Relaxed point defects in Ta4SiC2 (Cmcm)

Each is one defect in a periodic cell, named by the atoms that it adds and removes. Nearby atoms may have rearranged, and its site needn't be the most stable one. Unless it was free, the lattice is the bulk crystal's, which may come from another functional.

Mo in place of one Ta atom (C20MoSi10Ta39), relaxed in r2SCAN:
70
Lattice="-8.2077 -5.1995 0 16.4155 0 0 0 0 11.0099" pbc="T T T"
Ta -1.631 -5.196 0.018
Ta 1.638 -5.196 0.018
Ta 3.288 -0.001 0.006
Ta 13.134 -0.001 0.006
C -1.639 -1.423 0.686
C 1.646 -1.422 0.686
C 4.935 -1.424 0.693
C 8.211 -1.407 0.711
C 11.487 -1.424 0.693
Ta -3.275 -2.792 1.225
Ta 0.004 -2.788 1.223
Ta 3.283 -2.792 1.225
Ta 6.584 -2.778 1.233
Ta 9.839 -2.778 1.234
Si -4.925 -4.097 2.754
Si -1.616 -4.105 2.754
Si 1.623 -4.105 2.754
Si 4.932 -4.097 2.753
Si 8.211 -4.117 2.754
Ta 1.646 -0.798 2.754
Ta 4.933 -0.789 2.754
Ta 11.49 -0.789 2.754
Ta 14.776 -0.798 2.754
Mo 8.211 -0.746 2.754
Ta -3.275 -2.792 4.283
Ta 0.004 -2.788 4.284
Ta 3.283 -2.792 4.283
Ta 6.584 -2.778 4.274
Ta 9.839 -2.778 4.274
C -1.639 -1.423 4.822
C 1.646 -1.422 4.822
C 4.935 -1.424 4.815
C 8.211 -1.407 4.797
C 11.488 -1.424 4.815
Ta -1.631 -5.196 5.49
Ta 1.638 -5.196 5.489
Ta 8.211 -5.194 5.508
Ta 3.288 -0.001 5.502
Ta 13.134 -0.001 5.502
C -3.276 -3.778 6.188
C 0.004 -3.776 6.191
C 3.283 -3.778 6.188
C 6.573 -3.769 6.181
C 9.849 -3.769 6.181
Ta -1.637 -2.413 6.724
Ta 1.644 -2.413 6.724
Ta 4.931 -2.411 6.717
Ta 8.211 -2.397 6.721
Ta 11.491 -2.411 6.717
Ta -6.564 -4.399 8.259
Ta -3.285 -4.403 8.259
Ta 0.004 -4.415 8.259
Ta 3.292 -4.403 8.259
Ta 6.571 -4.399 8.259
Si 0.004 -1.1 8.259
Si 3.286 -1.104 8.259
Si 6.565 -1.106 8.259
Si 9.857 -1.106 8.259
Si 13.136 -1.104 8.259
Ta -1.637 -2.413 9.793
Ta 1.644 -2.413 9.793
Ta 4.931 -2.411 9.8
Ta 8.211 -2.397 9.796
Ta 11.491 -2.411 9.8
C -3.276 -3.778 10.329
C 0.003 -3.776 10.327
C 3.283 -3.778 10.329
C 6.573 -3.769 10.336
C 9.849 -3.769 10.336
Ta 8.211 -5.194 11.009

Mo in place of one Si atom (C20MoSi9Ta40), relaxed in r2SCAN:
70
Lattice="-8.2077 -5.1995 0 16.4155 0 0 0 0 11.0099" pbc="T T T"
C -1.646 -1.454 0.66
C 1.646 -1.454 0.66
C 4.903 -1.401 0.682
C 8.208 -1.367 0.651
C 11.513 -1.401 0.682
Ta -3.325 -2.81 1.217
Ta 0 -2.824 1.188
Ta 3.325 -2.81 1.217
Ta 6.591 -2.712 1.181
Ta 9.825 -2.712 1.181
Si -5.068 -4.128 2.752
Si -1.655 -4.064 2.752
Si 1.655 -4.064 2.752
Si 5.068 -4.128 2.752
Mo 8.208 -4.108 2.752
Ta 1.597 -0.932 2.752
Ta 14.819 -0.932 2.752
Ta 4.894 -0.745 2.752
Ta 8.208 -0.744 2.752
Ta 11.522 -0.745 2.752
Ta -3.325 -2.81 4.288
Ta 0 -2.824 4.317
Ta 3.325 -2.81 4.288
Ta 6.591 -2.712 4.324
Ta 9.825 -2.712 4.324
C -1.646 -1.454 4.845
C 1.646 -1.454 4.845
C 4.903 -1.401 4.823
C 11.513 -1.401 4.823
C 8.208 -1.367 4.854
Ta -1.652 -5.189 5.537
Ta 1.652 -5.189 5.537
Ta 3.258 -0.011 5.512
Ta 13.158 -0.011 5.512
Ta 0 -0.022 5.579
C -3.31 -3.78 6.194
C 0 -3.785 6.212
C 3.31 -3.78 6.194
C 6.571 -3.767 6.189
C 9.845 -3.767 6.189
Ta -1.65 -2.431 6.737
Ta 1.65 -2.431 6.737
Ta 4.923 -2.4 6.736
Ta 8.208 -2.4 6.746
Ta 11.492 -2.4 6.736
Ta -6.572 -4.409 8.257
Ta -3.304 -4.414 8.257
Ta 0 -4.411 8.257
Ta 3.304 -4.414 8.257
Ta 6.572 -4.409 8.257
Si 0 -1.114 8.257
Si 3.271 -1.109 8.257
Si 6.559 -1.092 8.257
Si 9.856 -1.092 8.257
Si 13.144 -1.109 8.257
Ta -1.65 -2.431 9.778
Ta 1.65 -2.431 9.778
Ta 4.923 -2.4 9.779
Ta 8.208 -2.4 9.769
Ta 11.492 -2.4 9.779
C -3.31 -3.78 10.321
C 0 -3.785 10.302
C 3.31 -3.78 10.321
C 6.571 -3.767 10.326
C 9.845 -3.767 10.326
Ta 0 -0.022 10.936
Ta -1.652 -5.189 10.978
Ta 1.652 -5.189 10.978
Ta 3.258 -0.011 11.003
Ta 13.158 -0.011 11.003

Mo in place of one C atom (C19MoSi10Ta40), relaxed in r2SCAN:
70
Lattice="-8.2077 -5.1995 0 16.4155 0 0 0 0 11.0099" pbc="T T T"
Ta -4.968 -5.161 0.075
Ta 4.982 -5.142 0.082
C 11.584 -1.404 0.621
C -1.66 -1.364 0.693
C 1.647 -1.376 0.705
C 4.879 -1.402 0.691
Mo 8.517 -0.265 0.97
Ta -3.274 -2.765 1.21
Ta 3.272 -2.769 1.214
Ta -0.018 -2.651 1.193
Ta 6.562 -2.713 1.216
Ta 9.904 -2.72 1.199
Si -1.519 -4.16 2.694
Si -4.922 -4.094 2.68
Si 4.901 -4.098 2.661
Si 8.209 -3.993 2.717
Ta 11.405 -0.776 2.738
Si 1.472 -4.146 2.826
Ta 4.957 -0.781 2.773
Ta 1.62 -0.748 2.781
Ta 14.78 -0.732 2.778
Ta 8.122 -1.088 3.122
Ta -3.274 -2.814 4.245
Ta 9.874 -2.895 4.349
Ta -0.03 -2.771 4.326
Ta 3.261 -2.814 4.251
Ta 6.496 -2.932 4.358
C 4.91 -1.476 4.815
C 11.496 -1.465 4.786
C -1.678 -1.442 4.813
C 1.642 -1.448 4.815
C 8.2 -1.559 5.086
Ta 3.285 -0.052 5.52
Ta 9.839 -0.056 5.546
Ta 13.118 -0.052 5.532
Ta -0.009 -0.08 5.575
Ta 6.551 -0.07 5.617
C -3.277 -3.815 6.145
C 3.271 -3.798 6.125
C 9.861 -3.859 6.242
C -0.008 -3.813 6.202
C 6.54 -3.858 6.263
Ta 11.507 -2.467 6.695
Ta -1.655 -2.445 6.716
Ta 1.64 -2.439 6.714
Ta 4.923 -2.436 6.727
Ta 8.2 -2.568 6.836
Si 9.881 -1.121 8.144
Ta -3.305 -4.429 8.218
Ta 3.336 -4.363 8.187
Si 3.284 -1.152 8.223
Si 6.574 -1.087 8.229
Si 13.123 -1.134 8.192
Ta -6.558 -4.479 8.292
Ta 6.553 -4.462 8.313
Ta 0.02 -4.397 8.294
Si -0.006 -1.155 8.255
Ta 11.5 -2.458 9.71
Ta -1.655 -2.377 9.777
Ta 1.64 -2.382 9.792
Ta 4.955 -2.386 9.759
Ta 8.226 -2.352 9.789
C 9.858 -3.756 10.322
C -3.332 -3.727 10.294
C 3.374 -3.683 10.291
C 6.58 -3.732 10.338
C -0.018 -3.824 10.39
Ta 10.261 -0.078 10.466
Ta 6.297 0 10.725
Ta 8.214 -5.136 11.007
